Relaxed structures: Fd-3m C(110) on Ia-3 Sc2O3(110)

8 cells of C(110) on 1 of Sc2O3(110), with [1-12] along [1-1-1]; the film is strained by −2.2% and −2.2% in the plane and +0.4% along its normal. The learned potential PET-MAD placed the film on the substrate, for up to three pairs of terminations. DFT then relaxed up to 6 Å on each side of the interface, with the rest of the substrate held and the rest of the film rigid, and the same atoms of each slab alone.

The interface (C176H16O72Sc48), relaxed in r2SCAN+rVV10:
312
Lattice="8.5228 0 0 -2.8409 8.0354 0 0 0 48" pbc="T T F"
O 0.885 1.275 6.639
O 0.315 6.831 6.634
O 5.252 0.991 6.724
Sc 4.626 2.942 6.755
O 3.568 4.7 6.797
Sc 7.327 1.28 6.94
Sc 1.642 5.369 6.917
O 6.525 3.292 6.952
O 4.826 7.355 6.996
Sc -1.615 7.319 7.084
Sc 4.08 0.155 8.138
O 0.819 4.048 8.119
O 3.53 2.274 8.278
Sc 1.431 2.044 8.442
O 6.374 5.714 8.428
Sc 4.32 6.022 8.378
O 2.201 6.366 8.545
Sc -1.215 3.912 8.739
O 2.016 0.049 8.798
O -0.637 1.825 8.808
O 4.854 0.717 10.04
Sc 1.647 4.875 10.01
O 3.778 4.79 10.127
O 4.861 7.302 10.057
Sc -1.639 6.75 10.228
Sc 4.061 2.735 10.253
O 6.09 3.157 10.31
O 1.902 2.85 10.386
O -0.4 5.02 10.385
Sc 6.887 1.134 10.477
O -0.671 7.935 11.622
O 1.902 5.987 11.696
Sc 4.059 6.17 11.696
Sc 4.261 0 11.944
O -0.413 2.155 11.87
Sc -1.421 4.018 11.944
O 6.095 5.88 12.018
Sc 1.623 1.865 12.192
O 3.78 2.048 12.192
O 6.353 0.101 12.266
Sc -1.218 6.888 13.435
O 6.095 3.023 13.52
O 3.78 5.217 13.525
O -0.413 4.885 13.594
Sc 7.305 1.291 13.684
Sc 1.623 5.309 13.684
O 0.818 0.727 13.847
O 1.902 3.248 13.774
O 0.818 7.311 13.842
Sc 4.059 3.157 13.932
O 3.659 8.032 15.101
Sc 6.9 4.161 15.175
O -2.17 6.255 15.175
O 3.512 1.679 15.35
Sc 1.421 2.009 15.424
Sc 4.261 6.027 15.424
O -0.671 2.338 15.497
O 4.864 4.021 15.746
O 2.17 5.798 15.672
Sc 1.623 7.892 15.672
Sc 7.305 0.861 16.915
O 2.023 3.291 17
O -0.818 4.742 17.005
O 0.939 0.77 17.073
Sc 4.059 2.727 17.163
Sc -1.623 6.744 17.163
O 5.269 0.995 17.327
O 4.743 6.836 17.322
O 0.413 7.168 17.253
Sc 1.218 5.165 17.412
O 5.01 3.917 18.581
O 7.584 1.969 18.655
Sc 1.218 2.152 18.655
O 2.428 6.173 18.829
Sc 4.261 0 18.903
Sc -1.421 4.018 18.903
O 3.254 1.862 18.977
O 0.671 4.119 19.225
Sc 4.464 5.883 19.151
O -1.902 6.066 19.151
Sc 4.464 2.87 20.394
O 0.939 1.2 20.484
O 0.413 7.04 20.479
O 5.269 0.867 20.553
Sc 7.305 1.291 20.643
Sc 1.623 5.309 20.643
O 4.743 7.266 20.733
O 6.5 3.294 20.801
O 3.659 4.745 20.806
Sc -1.623 7.174 20.891
O 0.838 3.992 22.038
Sc 4.054 0.135 22.148
O 3.55 2.233 22.158
O 6.343 5.703 22.299
Sc 1.427 1.991 22.366
Sc 4.261 6.035 22.365
O 2.175 6.372 22.434
O 7.851 1.775 22.634
Sc -1.201 3.875 22.592
O 2.022 0.004 22.654
Sc 1.672 4.87 23.852
O 3.797 4.756 23.951
O 4.784 7.345 23.997
O 4.84 0.764 24.085
Sc 4.06 2.741 24.113
Sc -1.649 6.713 24.135
O 6.083 3.153 24.157
O -0.365 5.023 24.223
O 1.975 2.79 24.272
Sc 6.894 1.193 24.407
O -0.642 7.966 25.347
O 2.009 6.038 25.441
O -0.432 2.232 25.615
Sc 4.086 6.144 25.554
Sc -1.367 4.056 25.695
O 5.996 5.672 25.653
Sc 1.329 7.825 25.793
Sc 1.484 1.676 25.911
O 6.28 0.125 26.511
O 3.498 2.135 26.534
C 4.008 1.806 27.835
C 4.002 7.842 27.817
C 8.245 0.36 27.905
C 3.952 6.338 27.921
C 3.948 0.313 27.975
C 1.126 2.368 28.001
C 5.363 2.391 28.005
C 5.513 3.768 28.008
C 2.497 4.369 28.04
C 6.834 4.359 27.954
C -0.321 6.37 27.97
C -0.159 1.749 28.099
C 1.236 3.785 28.089
C -1.59 5.774 28.103
C 2.662 5.776 28.094
C -0.186 7.773 28.091
C 1.828 0.331 29.144
C 6.126 0.315 29.111
C 6.14 1.8 29.113
C 3.292 2.319 29.134
C 7.518 2.344 29.132
C 3.327 3.796 29.129
C 4.692 4.345 29.119
C 0.459 5.827 29.149
C 4.705 5.834 29.125
C 1.834 6.368 29.137
C 6.09 6.365 29.126
C 1.88 7.848 29.147
C -2.403 7.851 29.128
C 1.894 1.808 29.164
C -0.961 3.831 29.163
C 0.422 4.353 29.159
C 4.002 0.315 30.423
C 8.254 0.314 30.414
C -0.259 1.818 30.426
C 4.001 1.819 30.409
C 1.166 2.322 30.426
C 5.417 2.322 30.417
C 1.166 3.829 30.432
C 5.419 3.828 30.414
C 2.585 4.326 30.423
C 6.838 4.332 30.422
C -1.687 5.839 30.429
C 2.582 5.833 30.424
C -0.267 6.341 30.423
C 3.997 6.337 30.412
C -0.262 7.845 30.425
C 3.994 7.846 30.398
C 1.867 0.314 31.68
C 6.129 0.314 31.68
C 1.866 1.822 31.68
C 6.127 1.822 31.68
C 3.288 2.323 31.68
C 7.549 2.323 31.68
C -0.975 3.831 31.68
C 3.286 3.831 31.68
C 0.447 4.332 31.68
C 4.708 4.332 31.68
C 0.445 5.84 31.68
C 4.707 5.84 31.68
C 1.867 6.341 31.68
C 6.129 6.341 31.68
C -2.396 7.848 31.68
C 1.866 7.848 31.68
C 3.998 0.314 32.943
C 8.26 0.314 32.943
C -0.265 1.822 32.943
C 3.997 1.822 32.943
C 1.157 2.323 32.943
C 5.419 2.323 32.943
C 1.155 3.831 32.943
C 5.417 3.831 32.943
C 2.578 4.332 32.943
C 6.839 4.332 32.943
C -1.685 5.84 32.943
C 2.576 5.84 32.943
C -0.263 6.341 32.943
C 3.998 6.341 32.943
C -0.265 7.848 32.943
C 3.997 7.848 32.943
C 1.867 0.314 34.206
C 6.129 0.314 34.206
C 1.866 1.822 34.206
C 6.127 1.822 34.206
C 3.288 2.323 34.206
C 7.549 2.323 34.206
C -0.975 3.831 34.206
C 3.286 3.831 34.206
C 0.447 4.332 34.206
C 4.708 4.332 34.206
C 0.445 5.84 34.206
C 4.707 5.84 34.206
C 1.867 6.341 34.206
C 6.129 6.341 34.206
C -2.396 7.848 34.206
C 1.866 7.848 34.206
C 3.998 0.314 35.469
C 8.26 0.314 35.469
C -0.265 1.822 35.469
C 3.997 1.822 35.469
C 1.157 2.323 35.469
C 5.419 2.323 35.469
C 1.155 3.831 35.469
C 5.417 3.831 35.469
C 2.578 4.332 35.469
C 6.839 4.332 35.469
C -1.685 5.84 35.469
C 2.576 5.84 35.469
C -0.263 6.341 35.469
C 3.998 6.341 35.469
C -0.265 7.848 35.469
C 3.997 7.848 35.469
C 1.867 0.314 36.732
C 6.129 0.314 36.732
C 1.866 1.822 36.731
C 6.127 1.822 36.731
C 3.288 2.323 36.732
C 7.549 2.323 36.732
C -0.975 3.831 36.731
C 3.286 3.831 36.731
C 0.447 4.332 36.732
C 4.708 4.332 36.732
C 0.445 5.84 36.731
C 4.707 5.84 36.731
C 1.867 6.341 36.732
C 6.129 6.341 36.732
C -2.396 7.848 36.731
C 1.866 7.848 36.731
C 3.999 0.314 37.99
C 8.26 0.314 37.99
C -0.265 1.822 37.989
C 3.996 1.822 37.989
C 1.158 2.323 37.99
C 5.419 2.323 37.99
C 1.155 3.831 37.989
C 5.417 3.831 37.989
C 2.578 4.332 37.99
C 6.84 4.332 37.99
C -1.686 5.84 37.989
C 2.576 5.84 37.989
C -0.263 6.341 37.99
C 3.999 6.341 37.99
C -0.265 7.849 37.989
C 3.996 7.849 37.989
C 1.867 0.315 39.249
C 6.128 0.315 39.249
C 1.867 1.821 39.249
C 6.129 1.821 39.249
C 3.287 2.324 39.249
C 7.548 2.324 39.249
C -0.974 3.83 39.249
C 3.288 3.83 39.249
C 0.446 4.333 39.249
C 4.708 4.333 39.249
C 0.447 5.839 39.249
C 4.708 5.839 39.249
C 1.867 6.342 39.249
C 6.128 6.342 39.249
C -2.394 7.848 39.249
C 1.867 7.848 39.249
C 3.989 0.322 40.488
C 8.25 0.322 40.488
C -0.254 1.815 40.487
C 4.007 1.815 40.487
C 1.148 2.331 40.488
C 5.409 2.331 40.488
C 1.166 3.824 40.487
C 5.428 3.824 40.487
C 2.568 4.34 40.488
C 6.83 4.34 40.488
C -1.675 5.833 40.487
C 2.587 5.833 40.487
C -0.273 6.348 40.488
C 3.989 6.348 40.488
C -0.254 7.842 40.487
C 4.007 7.842 40.487
H 2.092 0.159 41.392
H 6.354 0.159 41.392
H 1.645 1.981 41.392
H 5.906 1.981 41.392
H -0.749 2.167 41.392
H 3.513 2.167 41.392
H -1.196 3.99 41.392
H 3.065 3.99 41.392
H 0.672 4.176 41.392
H 4.933 4.176 41.392
H 0.225 5.999 41.392
H 4.486 5.999 41.392
H -2.169 6.185 41.392
H 2.092 6.185 41.392
H -2.616 8.008 41.392
H 1.645 8.008 41.392

The strained slab of Fd-3m C(110) alone (C176H16), relaxed in r2SCAN+rVV10:
192
Lattice="8.5228 0 0 -2.8409 8.0354 0 0 0 26.88" pbc="T T F"
C 3.96 0.461 6.775
C 8.22 0.462 6.778
C -0.154 1.863 6.777
C 4.107 1.863 6.774
C 1.118 2.471 6.775
C 5.38 2.47 6.773
C 1.268 3.873 6.774
C 5.527 3.872 6.774
C 2.543 4.475 6.774
C 6.8 4.478 6.771
C -1.571 5.879 6.774
C 2.689 5.876 6.772
C -0.298 6.485 6.774
C 3.96 6.485 6.774
C -0.153 7.888 6.775
C 4.108 7.887 6.775
C 1.88 0.424 7.857
C 6.141 0.423 7.857
C 1.927 1.897 7.855
C 6.188 1.895 7.853
C 3.3 2.434 7.856
C 7.56 2.433 7.859
C -0.917 3.906 7.854
C 3.349 3.906 7.858
C 0.457 4.441 7.855
C 4.721 4.443 7.857
C 0.51 5.915 7.856
C 4.769 5.916 7.856
C 1.883 6.45 7.853
C 6.144 6.449 7.857
C -2.334 7.923 7.858
C 1.927 7.923 7.856
C 4.035 0.407 9.15
C -0.224 1.913 9.15
C 4.036 1.913 9.148
C 1.195 2.417 9.15
C 5.457 2.411 9.148
C 1.193 3.923 9.149
C 5.454 3.916 9.149
C 2.612 5.93 9.148
C -0.228 6.432 9.149
C 4.032 6.43 9.15
C -0.225 7.937 9.15
C 4.035 7.936 9.149
C 8.294 0.407 9.15
C 2.612 4.425 9.15
C 6.873 4.421 9.15
C -1.646 5.927 9.152
C 1.903 0.403 10.408
C 6.165 0.403 10.408
C 1.902 1.911 10.408
C 6.163 1.911 10.408
C 3.324 2.412 10.408
C 7.585 2.412 10.408
C -0.939 3.92 10.408
C 3.322 3.92 10.408
C 0.483 4.421 10.408
C 4.744 4.421 10.408
C 0.481 5.929 10.408
C 4.743 5.929 10.408
C 1.903 6.43 10.408
C 6.165 6.43 10.408
C -2.36 7.937 10.408
C 1.902 7.937 10.408
C 4.034 0.403 11.671
C 8.296 0.403 11.671
C -0.229 1.911 11.671
C 4.032 1.911 11.671
C 1.193 2.412 11.671
C 5.455 2.412 11.671
C 1.192 3.92 11.671
C 5.453 3.92 11.671
C 2.614 4.421 11.671
C 6.875 4.421 11.671
C -1.649 5.929 11.671
C 2.612 5.929 11.671
C -0.227 6.43 11.671
C 4.034 6.43 11.671
C -0.229 7.937 11.671
C 4.033 7.937 11.671
C 1.903 0.403 12.934
C 6.165 0.403 12.934
C 1.902 1.911 12.934
C 6.163 1.911 12.934
C 3.324 2.412 12.934
C 7.585 2.412 12.934
C -0.939 3.92 12.934
C 3.322 3.92 12.934
C 0.483 4.421 12.934
C 4.744 4.421 12.934
C 0.481 5.929 12.934
C 4.743 5.929 12.934
C 1.903 6.43 12.934
C 6.165 6.43 12.934
C -2.36 7.937 12.934
C 1.902 7.937 12.934
C 4.034 0.403 14.197
C 8.296 0.403 14.197
C -0.229 1.911 14.197
C 4.032 1.911 14.197
C 1.193 2.412 14.197
C 5.455 2.412 14.197
C 1.192 3.92 14.197
C 5.453 3.92 14.197
C 2.614 4.421 14.197
C 6.875 4.421 14.197
C -1.649 5.929 14.197
C 2.612 5.929 14.197
C -0.227 6.43 14.197
C 4.034 6.43 14.197
C -0.229 7.937 14.197
C 4.033 7.937 14.197
C 1.903 0.403 15.459
C 6.165 0.403 15.459
C 1.902 1.911 15.459
C 6.163 1.911 15.459
C 3.324 2.412 15.459
C 7.585 2.412 15.459
C -0.939 3.92 15.459
C 3.322 3.92 15.459
C 0.483 4.421 15.459
C 4.744 4.421 15.459
C 0.481 5.929 15.459
C 4.743 5.929 15.459
C 1.903 6.43 15.459
C 6.165 6.43 15.459
C -2.36 7.937 15.459
C 1.902 7.937 15.459
C 4.035 0.403 16.717
C 8.296 0.403 16.717
C -0.229 1.911 16.717
C 4.032 1.911 16.717
C 1.194 2.412 16.717
C 5.455 2.412 16.717
C 1.191 3.92 16.717
C 5.453 3.92 16.717
C 2.614 4.421 16.717
C 6.876 4.421 16.717
C -1.65 5.929 16.717
C 2.612 5.929 16.717
C -0.227 6.43 16.717
C 4.035 6.43 16.717
C -0.229 7.938 16.717
C 4.032 7.938 16.717
C 1.903 0.404 17.977
C 6.164 0.404 17.977
C 1.903 1.91 17.977
C 6.165 1.91 17.977
C 3.323 2.413 17.977
C 7.584 2.413 17.977
C -0.938 3.919 17.977
C 3.324 3.919 17.977
C 0.482 4.422 17.977
C 4.744 4.422 17.977
C 0.483 5.928 17.977
C 4.744 5.928 17.977
C 1.903 6.431 17.977
C 6.164 6.431 17.977
C -2.358 7.937 17.977
C 1.903 7.937 17.977
C 4.025 0.411 19.216
C 8.286 0.411 19.216
C -0.218 1.904 19.215
C 4.043 1.904 19.215
C 1.184 2.42 19.216
C 5.445 2.42 19.216
C 1.202 3.913 19.215
C 5.464 3.913 19.215
C 2.604 4.428 19.216
C 6.865 4.428 19.216
C -1.639 5.922 19.215
C 2.623 5.922 19.215
C -0.237 6.437 19.216
C 4.025 6.437 19.216
C -0.218 7.931 19.215
C 4.043 7.931 19.215
H 0.261 0.061 20.12
H 4.522 0.061 20.12
H 2.128 0.248 20.12
H 6.39 0.248 20.12
H 1.681 2.07 20.12
H 5.942 2.07 20.12
H -0.713 2.256 20.12
H 3.549 2.256 20.12
H -1.16 4.079 20.12
H 3.101 4.079 20.12
H 0.708 4.265 20.12
H 4.969 4.265 20.12
H 0.261 6.088 20.12
H 4.522 6.088 20.12
H -2.133 6.274 20.12
H 2.128 6.274 20.12

The interface (C176H16O72Sc48), relaxed in r2SCAN+rVV10:
312
Lattice="8.5228 0 0 -2.8409 8.0354 0 0 0 48" pbc="T T F"
O 7.678 1.97 6.636
O 5.066 3.939 6.554
O 3.161 1.71 6.787
Sc 1.154 2.233 6.808
O 2.603 6.439 6.769
Sc 7.046 3.997 6.977
Sc 1.405 8.003 6.99
O 0.702 4.106 7.117
Sc 4.493 5.791 7.143
O -1.932 6.009 7.137
Sc 4.391 2.844 8.148
O 5.226 0.878 8.441
O 0.416 7.025 8.383
O 0.933 1.186 8.463
Sc 7.297 1.265 8.54
Sc 1.641 5.304 8.458
O 6.461 3.25 8.744
O 3.645 4.728 8.687
O 4.749 7.262 8.701
Sc -1.66 7.117 8.79
O 0.826 4.019 9.947
O 3.503 2.229 10.021
Sc 4.036 0.143 10.084
O 6.346 5.679 10.231
Sc 1.421 2.01 10.322
Sc 4.25 6.023 10.306
O 2.167 6.352 10.346
O 7.85 1.783 10.546
Sc -1.213 3.865 10.545
O -0.802 8.019 10.616
Sc 1.623 4.879 11.768
O 4.864 0.724 11.858
O 3.78 4.787 11.927
O 4.864 7.308 11.853
Sc 4.059 2.727 12.017
Sc -1.623 6.744 12.017
O 6.095 3.15 12.107
O 1.902 2.818 12.175
O -0.413 5.013 12.18
Sc 6.9 1.148 12.265
O -0.671 7.935 13.434
O 1.902 5.987 13.508
Sc 4.059 6.17 13.508
O -0.413 2.155 13.683
Sc 4.261 0 13.756
Sc -1.421 4.018 13.756
O 6.095 5.88 13.83
Sc 1.623 1.865 14.005
O 3.78 2.048 14.005
O 6.353 0.101 14.078
Sc -1.218 6.888 15.248
O 6.095 3.023 15.332
O 3.78 5.217 15.338
O -0.413 4.885 15.406
Sc 7.305 1.291 15.496
Sc 1.623 5.309 15.496
O 1.902 3.248 15.586
O 0.818 0.727 15.66
Sc 4.059 3.157 15.744
O 0.818 7.311 15.655
O 3.659 8.032 16.914
Sc 6.9 4.161 16.987
O -2.17 6.255 16.987
O 3.512 1.679 17.162
Sc 1.421 2.009 17.236
Sc 4.261 6.027 17.236
O -0.671 2.338 17.309
O 2.17 5.798 17.484
Sc 1.623 7.892 17.484
O 4.864 4.021 17.558
Sc 7.305 0.861 18.727
O 2.023 3.291 18.812
O -0.818 4.742 18.817
O 0.939 0.77 18.886
Sc 4.059 2.727 18.975
Sc -1.623 6.744 18.975
O 5.269 0.995 19.139
O 4.743 6.836 19.134
O 0.413 7.168 19.065
Sc 1.218 5.165 19.224
O 5.01 3.917 20.393
O 7.584 1.969 20.467
Sc 1.218 2.152 20.467
O 2.428 6.173 20.642
Sc 4.261 0 20.715
Sc -1.421 4.018 20.715
O 3.254 1.862 20.789
O 0.671 4.119 21.037
Sc 4.464 5.883 20.963
O -1.902 6.066 20.964
Sc 4.459 2.875 22.188
O 5.288 0.857 22.313
O 0.921 1.145 22.251
O 0.421 7.043 22.294
Sc 7.291 1.263 22.426
Sc 1.628 5.329 22.453
O 4.776 7.231 22.531
O 6.5 3.312 22.645
O 3.639 4.744 22.576
Sc -1.615 7.154 22.704
O 3.43 2.187 23.794
Sc 4.098 0.158 23.914
O 0.715 4.146 23.943
Sc 1.407 2.019 24.103
O 6.479 5.666 24.217
Sc 4.281 5.978 24.212
O 2.215 6.368 24.294
O 7.823 1.838 24.383
Sc -1.195 3.848 24.474
O 2.048 0.033 24.556
O 5.083 1.026 25.462
O 4.978 7.398 25.494
O 3.844 4.559 25.568
Sc 1.778 4.85 25.687
O 1.875 2.792 25.847
Sc 3.826 2.597 25.896
Sc -1.7 6.87 25.89
Sc 6.932 1.05 26.026
O 6.904 3.243 26.58
O -0.029 5.472 26.622
C 6.424 3.78 27.789
C -0.613 5.8 27.886
C 3.701 1.236 28.03
C 6.52 5.266 27.956
C -0.584 7.305 27.981
C 8.016 1.178 28.074
C 5.094 3.198 28.059
C 2.303 5.221 28.091
C 3.741 7.23 28.058
C 0.757 1.807 28.196
C 4.997 1.806 28.159
C 0.897 3.202 28.188
C 2.171 3.814 28.194
C 3.588 5.827 28.18
C 5.065 7.786 28.179
C 0.711 7.876 28.164
C 5.832 1.223 29.229
C 7.206 1.764 29.22
C 7.194 3.261 29.209
C 0.046 3.803 29.203
C 4.382 3.754 29.246
C 4.433 5.236 29.224
C 0.095 5.282 29.217
C 5.846 5.73 29.231
C 1.496 5.791 29.223
C 1.546 7.272 29.218
C 2.949 7.781 29.225
C 1.575 1.22 29.253
C 2.949 1.755 29.263
C 2.993 3.233 29.255
C 5.852 7.225 29.267
C -1.288 7.763 29.26
C 3.677 1.245 30.521
C 7.932 1.25 30.514
C 0.827 1.749 30.527
C 5.096 1.747 30.525
C 5.095 3.248 30.523
C 0.817 3.256 30.525
C 6.511 3.749 30.501
C 2.242 3.755 30.524
C 2.244 5.262 30.511
C 6.52 5.251 30.52
C -0.59 5.768 30.508
C 3.672 5.762 30.517
C -0.579 7.273 30.523
C 3.675 7.266 30.514
C 0.835 7.778 30.531
C 5.099 7.768 30.526
C 1.542 1.242 31.78
C 5.804 1.242 31.78
C 2.965 1.743 31.78
C 7.226 1.743 31.78
C 2.963 3.251 31.78
C 7.224 3.251 31.78
C 0.124 3.752 31.78
C 4.385 3.752 31.78
C 0.122 5.259 31.78
C 4.383 5.259 31.78
C 1.544 5.761 31.78
C 5.806 5.761 31.78
C 1.543 7.268 31.78
C 5.804 7.268 31.78
C -1.297 7.769 31.78
C 2.965 7.769 31.78
C 3.673 1.242 33.043
C 7.935 1.242 33.043
C 0.834 1.743 33.043
C 5.095 1.743 33.043
C 0.832 3.251 33.043
C 5.094 3.251 33.043
C 2.254 3.752 33.043
C 6.516 3.752 33.043
C 2.253 5.259 33.043
C 6.514 5.259 33.043
C -0.587 5.761 33.043
C 3.675 5.761 33.043
C -0.588 7.268 33.043
C 3.673 7.268 33.043
C 0.834 7.769 33.043
C 5.095 7.769 33.043
C 1.542 1.242 34.306
C 5.804 1.242 34.306
C 2.965 1.743 34.306
C 7.226 1.743 34.306
C 2.963 3.251 34.306
C 7.224 3.251 34.306
C 0.124 3.752 34.306
C 4.385 3.752 34.306
C 0.122 5.259 34.306
C 4.383 5.259 34.306
C 1.544 5.761 34.306
C 5.806 5.761 34.306
C 1.543 7.268 34.306
C 5.804 7.268 34.306
C -1.297 7.769 34.306
C 2.965 7.769 34.306
C 3.673 1.242 35.568
C 7.935 1.242 35.568
C 0.834 1.743 35.569
C 5.095 1.743 35.569
C 0.832 3.251 35.568
C 5.094 3.251 35.568
C 2.254 3.752 35.569
C 6.516 3.752 35.569
C 2.253 5.259 35.568
C 6.514 5.259 35.568
C -0.587 5.761 35.569
C 3.675 5.761 35.569
C -0.588 7.268 35.568
C 3.673 7.268 35.568
C 0.834 7.769 35.569
C 5.095 7.769 35.569
C 1.542 1.242 36.831
C 5.804 1.242 36.831
C 2.965 1.743 36.831
C 7.226 1.743 36.831
C 2.963 3.251 36.831
C 7.224 3.251 36.831
C 0.124 3.752 36.831
C 4.385 3.752 36.831
C 0.122 5.259 36.831
C 4.383 5.259 36.831
C 1.544 5.761 36.831
C 5.806 5.761 36.831
C 1.543 7.268 36.831
C 5.804 7.268 36.831
C -1.297 7.769 36.831
C 2.965 7.769 36.831
C 3.673 1.242 38.089
C 7.934 1.242 38.089
C 0.834 1.743 38.089
C 5.096 1.743 38.089
C 0.832 3.251 38.089
C 5.093 3.251 38.089
C 2.255 3.752 38.089
C 6.516 3.752 38.089
C 2.253 5.26 38.089
C 6.514 5.26 38.089
C -0.586 5.76 38.089
C 3.675 5.76 38.089
C -0.588 7.268 38.089
C 3.673 7.268 38.089
C 0.834 7.769 38.089
C 5.096 7.769 38.089
C 1.544 1.241 39.348
C 5.806 1.241 39.348
C 2.964 1.744 39.349
C 7.225 1.744 39.349
C 2.965 3.25 39.348
C 7.226 3.25 39.348
C 0.123 3.753 39.349
C 4.384 3.753 39.349
C 0.124 5.259 39.348
C 4.385 5.259 39.348
C 1.543 5.761 39.349
C 5.805 5.761 39.349
C 1.544 7.268 39.348
C 5.806 7.268 39.348
C -1.298 7.77 39.349
C 2.964 7.77 39.349
C 3.684 1.235 40.587
C 7.945 1.235 40.587
C 0.824 1.75 40.588
C 5.086 1.75 40.588
C 0.843 3.244 40.587
C 5.104 3.244 40.587
C 2.245 3.759 40.588
C 6.506 3.759 40.588
C 2.264 5.253 40.587
C 6.525 5.253 40.587
C -0.596 5.768 40.588
C 3.665 5.768 40.588
C -0.577 7.262 40.587
C 3.684 7.262 40.587
C 0.824 7.777 40.588
C 5.086 7.777 40.588
H 1.322 1.401 41.492
H 5.583 1.401 41.492
H 3.19 1.587 41.492
H 7.451 1.587 41.492
H 2.742 3.41 41.492
H 7.004 3.41 41.492
H 0.349 3.596 41.492
H 4.61 3.596 41.492
H -0.099 5.418 41.492
H 4.163 5.418 41.492
H 1.769 5.605 41.492
H 6.031 5.605 41.492
H 1.322 7.427 41.492
H 5.583 7.427 41.492
H -1.072 7.614 41.492
H 3.19 7.614 41.492
